Relaxed structures: Ta11Ru

One point defect at a time was put into Ta11Ru: Ta vacancy (site 4 of 5); O interstitial. The perfect cell has 24 atoms. Its lattice was held, and the atoms relaxed.

Ta11Ru (C2/m), relaxed in r2SCAN:
{"group": "C2/m", "cell": {"a": 8.05, "b": 13.829, "c": 4.632, "beta": 125.13}, "sites": [["Ru", "2d", 0, 0.5, 0.5], ["Ta", "2a", 0, 0, 0], ["Ta", "4g", 0, 0.3294, 0], ["Ta", "4h", 0, 0.1644, 0.5], ["Ta", "4i", 0.2418, 0.5, 0.2416], ["Ta", "8j", 0.246, 0.3366, 0.7459]]}

Ta11Ru (C2/m), relaxed in PBEsol:
{"group": "C2/m", "cell": {"a": 7.996, "b": 13.734, "c": 4.607, "beta": 125.18}, "sites": [["Ru", "2d", 0, 0.5, 0.5], ["Ta", "2a", 0, 0, 0], ["Ta", "4g", 0, 0.3301, 0], ["Ta", "4h", 0, 0.1648, 0.5], ["Ta", "4i", 0.2427, 0.5, 0.2429], ["Ta", "8j", 0.2463, 0.3365, 0.7463]]}

A neutral Ta vacancy (site 4 of 5) in Ta11Ru (C2/m), 24-atom cell, relaxed in r2SCAN:
23
Lattice="-2.3161 -3.2921 -6.9143 2.3161 3.2921 -6.9143 4.6323 -6.5842 0" pbc="T T T"
Ta 4.53 -4.951 -11.57
Ta -0.099 -1.618 -11.577
Ta 2.314 -3.208 -11.469
Ta 2.332 -5.031 -9.241
Ta 0 -3.292 -9.238
Ta 4.632 -3.292 -9.19
Ta 2.333 -1.629 -9.177
Ta 0.039 0.005 -9.218
Ta -2.278 -3.291 -6.958
Ta 2.278 -3.294 -6.958
Ru 2.316 -6.584 -6.912
Ta 0.016 -5.001 -6.917
Ta -0.016 -1.583 -6.917
Ru 2.316 0 -6.892
Ta 4.611 -4.913 -6.833
Ta 4.654 -1.672 -6.833
Ta 2.419 -4.925 -4.656
Ta 2.415 -1.674 -4.662
Ta 0 -3.292 -4.643
Ta 0.002 -0.084 -4.554
Ta 4.616 -4.845 -2.326
Ta 2.277 -3.297 -2.303
Ta -0.017 -1.663 -2.263

A neutral Ta vacancy (site 4 of 5) in Ta11Ru (C2/m), 24-atom cell, relaxed in PBEsol:
23
Lattice="-2.3035 -3.2676 -6.8669 2.3035 3.2676 -6.8669 4.6069 -6.5352 0" pbc="T T T"
Ta 4.516 -4.907 -11.485
Ta -0.087 -1.607 -11.49
Ta 2.299 -3.198 -11.405
Ta 2.318 -4.985 -9.176
Ta 0 -3.268 -9.167
Ta 0.035 0.006 -9.15
Ta 4.607 -3.268 -9.126
Ta 2.32 -1.621 -9.118
Ru 2.303 -6.535 -6.865
Ta 0.015 -4.959 -6.868
Ta -2.269 -3.264 -6.904
Ta 2.269 -3.272 -6.904
Ta -0.015 -1.576 -6.868
Ru 2.303 0 -6.85
Ta 4.589 -4.88 -6.797
Ta 4.624 -1.656 -6.797
Ta 2.395 -4.896 -4.619
Ta 0 -3.268 -4.606
Ta 2.391 -1.66 -4.623
Ta 0.005 -0.069 -4.538
Ta 4.592 -4.818 -2.309
Ta 2.269 -3.273 -2.283
Ta -0.016 -1.646 -2.251

A neutral O interstitial in Ta11Ru (C2/m), 24-atom cell, relaxed in r2SCAN:
{"group": "C2/m", "cell": {"a": 8.05, "b": 13.829, "c": 8.05, "beta": 109.74}, "sites": [["O", "2a", 0, 0, 0], ["Ru", "2b", 0, 0.5, 0], ["Ru", "2c", 0, 0, 0.5], ["Ta", "4g", 0, 0.1631, 0], ["Ta", "4h", 0, 0.3353, 0.5], ["Ta", "4i", 0.1232, 0.5, 0.3765], ["Ta", "4i", 0.1524, 0, 0.8473], ["Ta", "4i", 0.2437, 0, 0.2428], ["Ta", "8j", 0.1218, 0.164, 0.3772], ["Ta", "8j", 0.1236, 0.3359, 0.8777], ["Ta", "8j", 0.2441, 0.3278, 0.2515]]}

A neutral O interstitial in Ta11Ru (C2/m), 24-atom cell, relaxed in PBEsol:
{"group": "C2/m", "cell": {"a": 7.996, "b": 13.734, "c": 7.996, "beta": 109.64}, "sites": [["O", "2a", 0, 0, 0], ["Ru", "2b", 0, 0.5, 0], ["Ru", "2c", 0, 0, 0.5], ["Ta", "4g", 0, 0.1635, 0], ["Ta", "4h", 0, 0.3353, 0.5], ["Ta", "4i", 0.1229, 0.5, 0.3771], ["Ta", "4i", 0.1525, 0, 0.8472], ["Ta", "4i", 0.244, 0, 0.2431], ["Ta", "8j", 0.1218, 0.1641, 0.3771], ["Ta", "8j", 0.1239, 0.3358, 0.8776], ["Ta", "8j", 0.2439, 0.328, 0.2514]]}
